Relaxed surfaces of Fe5B2 (Cmmm)

Miller indices refer to the conventional cell with roughly a = 2.9 Å, b = 16.2 Å, c = 2.9 Å. A slab's termination, or an adsorbate's site, needn't be the most stable one. Unless it was free, the lattice is the bulk crystal's, which may come from another functional.

A (111) slab (12 B and 30 Fe atoms, net moment 74.3 μB), relaxed in r2SCAN:
42
Lattice="4.0744 0 0 -1.0318 8.2639 0 0 0 25.1352" pbc="T T F"
B 3.067 4.486 7.086
Fe 1.098 5.128 7.238
Fe 3.11 6.591 7.386
Fe 1.07 8.014 7.55
Fe 0.073 1.166 7.736
B 0.067 3.333 7.737
Fe 2.12 2.718 7.907
B 1.052 4.163 9.069
Fe 3.112 4.845 9.218
Fe 1.077 6.351 9.383
Fe -0.963 7.76 9.544
Fe 2.106 0.911 9.702
Fe 0.063 2.437 9.887
B 2.093 3.078 9.985
B 3.122 3.94 11.125
Fe 1.088 4.583 11.204
Fe 3.126 6.108 11.397
Fe 1.089 7.513 11.565
Fe 0.083 0.654 11.728
Fe 2.119 2.172 11.916
B 0.083 2.817 11.995
B 1.107 3.689 13.14
Fe 3.146 4.334 13.22
Fe 1.108 5.852 13.408
Fe 3.144 7.257 13.57
Fe 2.139 0.398 13.738
Fe 0.103 1.924 13.931
B 2.143 2.566 14.01
B 3.172 3.429 15.15
Fe 1.127 4.07 15.248
Fe 3.159 5.596 15.433
Fe 1.121 7.01 15.591
Fe 0.113 0.155 15.752
Fe 2.153 1.662 15.917
B 0.138 2.343 16.066
Fe 3.145 3.789 17.229
B 1.123 3.174 17.398
Fe 1.117 5.34 17.399
Fe 3.163 6.757 17.585
Fe 1.123 8.179 17.749
Fe 0.093 1.378 17.897
B 2.198 2.021 18.049

A (061) slab (12 B and 30 Fe atoms, net moment 74.1 μB), relaxed in r2SCAN:
42
Lattice="2.8997 0 0 1.4498 11.874 0 0 0 24.7469" pbc="T T F"
B 2.9 7.147 7.14
Fe 2.9 9.341 7.41
Fe 1.45 11.37 7.409
Fe 1.45 1.527 7.486
Fe 2.9 3.537 7.482
B 1.45 7.882 7.471
Fe 1.45 5.732 7.652
B 2.9 5.085 9.047
Fe 2.9 7.238 9.304
Fe 2.9 1.478 9.445
Fe 1.45 9.308 9.377
Fe 2.9 11.327 9.404
Fe 1.45 3.583 9.549
B 1.45 5.776 9.792
B 2.9 2.982 11.027
Fe 2.9 5.156 11.244
Fe 1.45 7.252 11.369
Fe 2.9 9.262 11.387
Fe 1.45 11.271 11.412
Fe 1.45 1.497 11.536
B 1.45 3.674 11.746
B 2.9 0.899 13.001
Fe 2.9 3.075 13.21
Fe 1.45 5.176 13.335
Fe 2.9 7.185 13.36
Fe 1.45 9.194 13.378
Fe 2.9 11.29 13.503
B 1.45 1.59 13.72
B 1.45 10.67 14.955
Fe 2.9 0.989 15.198
Fe 1.45 3.095 15.302
Fe 2.9 5.119 15.342
Fe 1.45 7.138 15.37
Fe 2.9 9.208 15.443
B 2.9 11.361 15.7
Fe 1.45 10.714 17.095
Fe 1.45 1.035 17.265
Fe 2.9 3.046 17.261
Fe 1.45 5.076 17.338
Fe 2.9 7.105 17.337
B 1.45 8.565 17.276
B 2.9 9.299 17.607

A (191) slab (16 B and 40 Fe atoms, net moment 101.4 μB), relaxed in r2SCAN:
56
Lattice="4.0744 0 0 -1.1374 12.2997 0 0 0 24.6875" pbc="T T F"
Fe 0.05 1.988 7.194
Fe 2.966 11.643 7.438
B 2.054 2.49 7.532
Fe 2.993 9.17 7.647
B 1.002 3.823 7.651
Fe 3.054 6.667 7.923
Fe 3.096 4.208 8.189
Fe 2.064 0.507 8.439
Fe 0.957 10.256 8.592
Fe 0.996 7.799 8.87
B 0.021 0.911 8.962
B 3.043 2.328 9.018
Fe 1.028 5.32 9.125
Fe 1.036 2.754 9.549
Fe 2.999 11.238 9.793
Fe 3.026 8.687 9.991
Fe 3.057 6.229 10.267
B 0.957 11.679 10.276
B 1.067 0.804 10.366
Fe 3.073 3.769 10.643
Fe 3.097 1.229 10.865
Fe 0.981 9.717 11.134
Fe 1.013 7.175 11.331
Fe 1.036 4.718 11.645
B 3.012 10.145 11.637
B 1.979 11.572 11.707
Fe 1.053 2.248 12.003
Fe -0.056 12.004 12.194
Fe 3.045 8.195 12.494
Fe 3.074 5.652 12.684
Fe 3.091 3.181 13.042
B 1.01 8.627 12.98
B -0.022 10.054 13.05
Fe 3.114 0.725 13.357
Fe 2.009 10.482 13.553
Fe 1.031 6.671 13.822
Fe 1.054 4.131 14.044
B 3.06 7.095 14.322
Fe 1.07 1.671 14.42
B 2.033 8.521 14.412
Fe -0.036 11.512 14.697
Fe -0.009 8.962 14.894
Fe 3.092 5.145 15.139
Fe 3.1 2.58 15.562
B 1.084 5.571 15.67
B 0.032 6.989 15.726
Fe 3.132 0.101 15.818
Fe 2.033 9.943 16.096
Fe 2.063 7.393 16.248
Fe 1.032 3.692 16.498
Fe 1.073 1.232 16.764
B 3.125 4.077 17.037
Fe -0.003 11.029 17.041
B 2.073 5.409 17.156
Fe 0.024 8.556 17.249
Fe 0.003 5.912 17.494

A (010) slab (4 B and 10 Fe atoms, net moment 24.5 μB), relaxed in r2SCAN with the first 6 atoms held:
14
Lattice="2.8623 0 0 0 2.8997 0 0 0 29.0082" pbc="T T F"
Fe 0 1.45 11.431
B 1.431 0 12.084
B 1.431 1.45 13.083
Fe 0 0 13.737
Fe 1.431 1.45 15.271
Fe 0 0 16.684
Fe 1.431 0 7.127
Fe 0 1.45 8.467
Fe 1.431 0 9.899
Fe 1.431 1.45 18.098
Fe 0 0 19.595
B 1.431 1.45 20.296
B 1.431 0 21.356
Fe 0 1.45 21.796

A (131) slab (12 B and 30 Fe atoms, net moment 75.2 μB), relaxed in r2SCAN with the first 16 atoms held:
42
Lattice="4.0744 0 0 0.979 8.7516 0 0 0 25.0996" pbc="T T F"
Fe 1.085 5.907 10.394
Fe 3.122 7.231 10.888
B 1.111 1.821 11.046
Fe 3.148 2.434 11.274
Fe 1.085 8.668 11.423
B 2.143 0.53 11.651
Fe 1.111 3.871 11.81
Fe 3.148 5.196 12.303
Fe 1.111 6.52 12.797
B 3.175 1.11 12.955
Fe 1.137 1.723 13.183
Fe 3.148 7.957 13.332
B 1.111 8.57 13.56
Fe 3.175 3.16 13.718
Fe 1.137 4.484 14.212
Fe 3.175 5.809 14.705
B 1.066 3.295 7.244
Fe 3.116 8.62 7.262
Fe 3.157 3.892 7.537
B 2.137 2.017 7.61
Fe 4.192 1.437 7.69
Fe 1.09 5.284 7.973
Fe 3.118 6.547 8.543
Fe 1.077 7.926 8.87
B 3.11 2.53 9.116
Fe 1.096 3.154 9.408
Fe 2.128 0.646 9.504
B 4.153 1.236 9.749
Fe 3.133 4.566 9.922
B 1.169 0.39 14.853
Fe 3.196 0.992 15.101
Fe 1.131 7.242 15.208
B 3.188 7.863 15.497
Fe 1.153 2.447 15.623
Fe 3.181 3.819 16.23
Fe 1.137 5.182 16.57
Fe 1.151 0.265 16.955
B 4.176 8.363 16.972
Fe 3.152 6.516 17.099
B 1.183 7.113 17.364
Fe 3.205 1.669 17.46
Fe 1.178 3.065 17.855

A (151) slab (12 B and 30 Fe atoms, net moment 75.4 μB), relaxed in r2SCAN:
42
Lattice="4.0744 0 0 -1.0846 9.6535 0 0 0 24.7624" pbc="T T F"
Fe 3.117 7.591 7.3
B 3.121 1.277 7.932
Fe 1.086 9.029 7.997
Fe 3.11 5.229 8.085
B -0.961 9.616 8.052
Fe 1.139 1.809 8.317
Fe 1.074 6.613 8.741
Fe 3.154 2.993 9.096
B 1.099 0.174 9.621
Fe 1.103 4.279 9.642
Fe 3.107 7.903 9.628
Fe 3.162 0.712 10.041
B 1.056 8.441 9.988
Fe 3.134 5.483 10.495
Fe 1.122 2.015 10.789
Fe 1.087 6.788 11.322
B 2.084 8.731 11.382
Fe 3.155 3.214 11.516
B 3.122 7.338 11.685
Fe 0.052 9.286 11.721
Fe 1.115 4.41 12.216
Fe 3.171 0.927 12.546
Fe 3.149 5.704 13.042
B 0.079 7.652 13.077
Fe 1.131 2.123 13.247
B 1.117 6.259 13.38
Fe 2.114 8.202 13.44
Fe 3.164 3.322 13.974
Fe 0.067 9.508 14.268
Fe 1.124 4.625 14.722
B 2.145 6.55 14.774
Fe 3.183 1.058 15.12
B 3.186 5.163 15.141
Fe 0.094 7.087 15.134
Fe 1.131 2.344 15.667
Fe 2.127 8.378 16.021
Fe 3.146 3.528 16.445
Fe 1.176 0.108 16.677
B 0.088 5.374 16.71
B 1.165 4.06 16.83
Fe 2.115 5.962 16.765
Fe 0.084 7.399 17.462

A (172) slab (20 B and 50 Fe atoms, net moment 125.7 μB), relaxed in r2SCAN:
70
Lattice="6.4672 0 0 -2.6335 9.3504 0 0 0 24.8506" pbc="T T F"
Fe -0.809 5.213 7.338
Fe 1.227 6.768 7.265
B 3.159 7.724 7.358
B 1.885 8.814 7.41
Fe 3.699 3.644 7.456
Fe 1.683 2.158 7.561
Fe 6.304 0.404 7.742
Fe -1.439 7.494 8.221
B 0.459 8.437 8.197
B 1.817 0.194 8.407
Fe 3.188 5.868 8.365
Fe 1.207 4.348 8.473
Fe -0.737 2.766 8.571
Fe 3.792 1.088 8.691
Fe 2.46 8.111 9.406
Fe 0.525 6.507 9.513
Fe 5.078 4.925 9.636
B -2.067 8.983 9.583
B 5.717 0.847 9.664
Fe 3.122 3.385 9.73
Fe 1.187 1.715 9.877
Fe -0.138 8.763 10.427
Fe 4.401 7.095 10.637
B 4.411 0.276 10.682
B 3.124 1.462 10.748
Fe 2.465 5.552 10.747
Fe 0.537 3.995 10.859
Fe 5.055 2.345 11.02
Fe 6.359 0.024 11.584
B 1.834 0.895 11.81
Fe 1.789 7.718 11.763
B 0.536 2.082 11.906
Fe -0.134 6.16 11.869
Fe 4.398 4.612 11.997
Fe 2.469 2.955 12.153
Fe 3.766 0.641 12.698
B 5.699 1.514 12.945
Fe -0.797 8.335 12.854
B 4.401 2.701 13.041
Fe 3.734 6.787 12.981
Fe 1.812 5.229 13.088
Fe -0.124 3.572 13.267
Fe 1.18 1.251 13.831
Fe 3.064 8.952 13.992
B 3.111 2.134 14.103
Fe 1.136 7.395 14.104
B 1.823 3.32 14.168
Fe -0.8 5.851 14.213
Fe 3.739 4.183 14.424
Fe 5.047 1.881 14.973
Fe 3.112 0.211 15.12
B 0.518 2.749 15.187
Fe -1.477 8.022 15.214
B -0.799 3.964 15.267
Fe 3.076 6.44 15.338
Fe 1.141 4.835 15.445
Fe 2.443 2.508 16.159
Fe 0.505 0.83 16.28
B 4.418 3.402 16.443
Fe 2.394 8.599 16.377
Fe 0.412 7.078 16.486
Fe -1.427 5.452 16.63
B 3.142 4.509 16.653
Fe -0.07 3.192 17.109
Fe 4.552 1.438 17.289
B 1.716 4.133 17.44
Fe -0.098 9.302 17.395
B 0.442 5.223 17.493
Fe -2.057 7.734 17.513
Fe 2.374 6.179 17.585

A (261) slab (18 B and 45 Fe atoms, net moment 112.1 μB), relaxed in r2SCAN:
63
Lattice="6.4171 0 0 -1.9654 9.0725 0 0 0 23.9202" pbc="T T F"
B 0.77 1.455 7.151
Fe 1.969 3.096 7.347
Fe 0.027 4.764 7.383
Fe 4.442 6.327 7.366
Fe 2.46 7.87 7.392
Fe 2.585 0.555 7.514
B 3.833 2.257 7.508
B 4.587 0.821 8.042
Fe 5.853 2.52 8.323
Fe 3.953 4.151 8.407
Fe 2.003 5.706 8.442
Fe 0.055 7.302 8.434
Fe -1.867 8.987 8.467
B 1.356 1.715 8.766
B 2.006 0.209 9.429
Fe 3.298 2.005 9.614
Fe 1.354 3.655 9.648
Fe -0.568 5.202 9.629
Fe 3.903 6.752 9.64
Fe 1.975 8.431 9.689
B 5.214 1.107 9.756
B 3.89 8.742 10.554
Fe 0.709 1.421 10.717
Fe 5.215 3.078 10.774
Fe 3.284 4.647 10.798
Fe 1.353 6.208 10.812
Fe -0.585 7.863 10.875
B 2.652 0.559 11.024
B 1.352 8.183 11.75
Fe 4.59 0.866 11.866
Fe 2.654 2.538 11.957
Fe 0.722 4.094 11.96
Fe -1.21 5.651 11.963
Fe 3.272 7.322 12.054
B 0.092 0.005 12.17
B -1.207 7.629 12.896
Fe 2.03 0.325 13.045
Fe 0.091 1.98 13.108
Fe 4.578 3.541 13.122
Fe 2.647 5.11 13.146
Fe 0.735 6.767 13.203
B 2.006 8.519 13.366
B 2.648 7.081 14.165
Fe 3.921 8.83 14.231
Fe 3.959 1.436 14.28
Fe 2.012 2.987 14.291
Fe 0.091 4.533 14.273
Fe 4.564 6.183 14.306
B -0.562 7.979 14.491
B 0.088 6.474 15.154
Fe 1.389 0.886 15.486
Fe 5.858 2.482 15.478
Fe 3.909 4.037 15.513
Fe 1.346 8.273 15.453
Fe 2.008 5.668 15.597
B 3.274 7.367 15.878
B 4.028 5.932 16.413
Fe -1.14 7.633 16.406
Fe 5.402 0.318 16.528
Fe 1.418 3.424 16.537
Fe 3.42 1.862 16.554
Fe -0.525 5.092 16.573
B 0.674 6.733 16.769

A (150) slab (20 B and 50 Fe atoms, net moment 123.3 μB), relaxed in r2SCAN with the first 24 atoms held:
70
Lattice="5.7247 0 0 0 10.9456 0 0 0 25.0028" pbc="T T F"
Fe 0 5.761 10.541
Fe 2.862 5.761 10.541
Fe 1.431 7.781 10.691
Fe 4.293 7.781 10.691
Fe 0 9.89 10.762
Fe 2.862 9.89 10.762
B 1.431 0.394 11.415
B 4.293 0.394 11.415
B 1.431 2.103 11.84
B 4.293 2.103 11.84
Fe 0 3.553 12.493
Fe 2.862 3.553 12.493
Fe 1.431 5.662 12.564
Fe 4.293 5.662 12.564
Fe 0 7.682 12.714
Fe 2.862 7.682 12.714
Fe 0 0.865 12.934
Fe 2.862 0.865 12.934
Fe 1.431 9.701 12.864
Fe 4.293 9.701 12.864
B 1.431 2.315 13.588
B 4.293 2.315 13.588
B 1.431 4.023 14.012
B 4.293 4.023 14.012
B 1.431 7.471 7.287
B 1.431 9.112 7.459
B 4.293 9.166 7.613
Fe 1.431 1.835 8.228
Fe 4.293 1.824 8.204
Fe 2.878 10.584 8.182
Fe 5.709 10.584 8.182
Fe 2.866 3.846 8.397
Fe 5.721 3.846 8.397
Fe 1.431 5.886 8.477
Fe 4.293 5.907 8.484
Fe 2.898 7.975 8.577
Fe 5.689 7.975 8.577
B 1.431 9.414 9.203
B 4.293 9.407 9.315
B 1.431 0.165 9.653
B 4.293 0.186 9.653
Fe 0.002 1.632 10.307
Fe 2.86 1.632 10.307
Fe 1.431 3.744 10.388
Fe 4.293 3.741 10.387
Fe 0.011 5.469 14.638
Fe 2.852 5.469 14.638
Fe 1.431 7.555 14.75
Fe 4.293 7.585 14.686
Fe 0.004 9.584 14.895
Fe 2.859 9.584 14.895
Fe 1.431 0.667 15.032
Fe 4.293 0.669 15.031
Fe 0.005 2.782 15.11
Fe 2.857 2.782 15.11
B 4.293 4.233 15.743
B 1.431 4.271 15.806
B 4.293 5.988 16.091
B 1.431 5.972 16.314
Fe 2.894 7.361 16.794
Fe 5.693 7.361 16.794
Fe 1.431 9.426 16.918
Fe 4.293 9.427 16.874
Fe 0.012 0.55 17.013
Fe 2.85 0.55 17.013
Fe 1.431 2.583 17.195
Fe 4.293 2.571 17.173
Fe 2.935 4.745 17.172
Fe 5.652 4.745 17.172
B 4.293 6.212 17.807

A (171) slab (14 B and 35 Fe atoms, net moment 88.3 μB), relaxed in r2SCAN with the first 19 atoms held:
49
Lattice="4.0744 0 0 0.9262 10.8668 0 0 0 24.5049" pbc="T T F"
Fe 3.069 4.454 10.358
B 1.058 1.467 10.46
B 2.09 0.045 10.574
Fe 1.005 7.924 10.676
Fe 3.095 1.96 10.889
Fe 1.032 5.521 11.286
Fe 3.043 9.081 11.682
Fe 1.058 3.118 11.896
B 3.122 0.13 11.998
B 1.005 9.575 12.111
Fe 3.069 6.588 12.213
Fe 1.085 0.624 12.427
Fe 3.095 4.184 12.823
Fe 1.032 7.745 13.219
Fe 3.122 1.781 13.433
B 2.037 9.66 13.535
B 3.069 8.238 13.648
Fe 1.058 5.251 13.75
Fe 4.074 10.154 13.964
Fe 4.134 2.265 7.157
B 2.059 2.799 7.438
B 1.002 4.133 7.399
Fe 3.037 7.097 7.406
Fe 0.952 10.532 7.717
Fe 3.093 4.609 7.872
Fe 0.984 8.171 8.304
Fe 2.067 0.936 8.591
Fe 1.026 5.781 8.707
B 3.049 2.824 8.922
B 4.095 1.394 9.042
Fe 3.018 9.279 9.026
Fe 1.037 3.304 9.4
Fe 3.049 6.846 9.745
Fe 0.983 10.422 10.135
Fe 1.073 2.863 14.368
Fe 3.088 6.401 14.7
Fe 1.11 0.461 14.95
B 4.111 8.306 15.061
B 1.081 6.886 15.179
Fe 3.099 3.906 15.401
Fe 2.07 8.78 15.556
Fe 3.131 1.48 15.961
Fe 1.032 5.111 16.217
Fe 4.116 9.957 16.436
B 3.125 5.548 16.712
B 2.072 6.882 16.662
Fe 1.069 2.716 16.768
Fe 4.073 7.43 16.949
Fe 1.156 0.273 17.258

A (1 11 1) slab (18 B and 45 Fe atoms, net moment 113.5 μB), relaxed in r2SCAN with the first 26 atoms held:
63
Lattice="4.0744 0 0 0.8734 13.8845 0 0 0 25.0596" pbc="T T F"
Fe 1.085 2.475 10.714
Fe 2.011 11.332 10.742
Fe 1.984 13.81 10.68
Fe 2.064 6.303 10.77
Fe 2.037 8.853 10.805
B 3.122 2.861 11.242
B 2.09 4.273 11.446
Fe 3.148 0.831 11.917
Fe 4.074 9.688 11.945
Fe 4.048 12.166 11.883
Fe 4.127 4.66 11.974
Fe 4.101 7.209 12.008
B 1.111 1.218 12.445
B 4.154 2.63 12.649
Fe 2.064 8.044 13.149
Fe 2.037 10.523 13.086
Fe 2.011 13.072 13.12
Fe 2.116 3.016 13.177
Fe 2.09 5.565 13.211
B 4.048 13.458 13.648
B 2.143 0.986 13.852
Fe 4.101 8.879 14.289
Fe 4.074 11.428 14.323
Fe 0.106 1.372 14.38
Fe 4.154 3.922 14.414
Fe 4.127 6.4 14.352
Fe 3.107 2.244 7.172
Fe 3.066 4.731 7.205
Fe 3.094 7.407 7.2
Fe 4.007 13.632 7.357
B 1.022 7.882 7.581
B 4.033 9.186 7.835
Fe 1.062 3.245 8.221
Fe 1.093 0.739 8.318
Fe 1.03 5.812 8.302
Fe 2.052 9.555 8.394
Fe 1.996 12.102 8.41
B 3.062 6.169 8.857
B 2.014 7.585 9.039
Fe 3.127 1.568 9.482
Fe 3.105 4.119 9.507
Fe 4.061 10.519 9.468
Fe 4.078 7.952 9.618
Fe 4.024 12.977 9.569
B 1.064 4.513 10.029
B 4.108 5.922 10.245
B 2.055 11.811 14.869
B 0.997 13.197 15.074
Fe 2.069 9.782 15.459
Fe 2.111 4.706 15.609
Fe 2.077 7.187 15.594
Fe 3.038 13.611 15.57
Fe 2.146 2.244 15.668
B 4.124 10.174 16.029
B 3.09 11.627 16.313
Fe 4.09 8.192 16.646
Fe 0.137 0.761 16.691
Fe 4.182 3.227 16.71
Fe 4.131 5.743 16.654
Fe 1.051 11.868 16.722
B 2.094 8.505 17.228
B 1.045 9.835 17.489
Fe 3.046 10.256 17.825

A (170) slab (12 B and 30 Fe atoms, net moment 74.5 μB), relaxed in r2SCAN:
42
Lattice="2.8623 0 0 0 13.0481 0 0 0 24.1919" pbc="T T F"
Fe 0 4.632 7.218
Fe 1.431 2.577 7.406
B 1.431 6.122 7.475
Fe 0 0.523 7.584
B 1.431 7.798 7.61
Fe 1.431 11.544 7.724
Fe 0 9.36 8.058
Fe 0 6.812 8.911
Fe 1.431 4.767 9.216
B 1.431 8.377 9.272
Fe 0 2.752 9.39
B 1.431 10.131 9.405
Fe 1.431 0.729 9.559
Fe 0 11.675 9.813
Fe 0 9.104 10.719
Fe 1.431 7.025 11.006
B 1.431 10.639 11.102
Fe 0 5.001 11.2
B 1.431 12.397 11.25
Fe 1.431 2.977 11.392
Fe 0 0.886 11.662
Fe 0 11.359 12.53
Fe 1.431 9.268 12.8
B 1.431 12.896 12.942
Fe 0 7.244 12.992
B 1.431 1.606 13.09
Fe 1.431 5.22 13.186
Fe 0 3.141 13.473
Fe 0 0.569 14.379
Fe 1.431 11.516 14.633
B 1.431 2.114 14.787
Fe 0 9.493 14.801
B 1.431 3.868 14.92
Fe 1.431 7.478 14.976
Fe 0 5.432 15.281
Fe 0 2.885 16.133
Fe 1.431 0.701 16.468
B 1.431 4.447 16.582
Fe 0 11.722 16.608
B 1.431 6.123 16.717
Fe 1.431 9.668 16.786
Fe 0 7.613 16.974
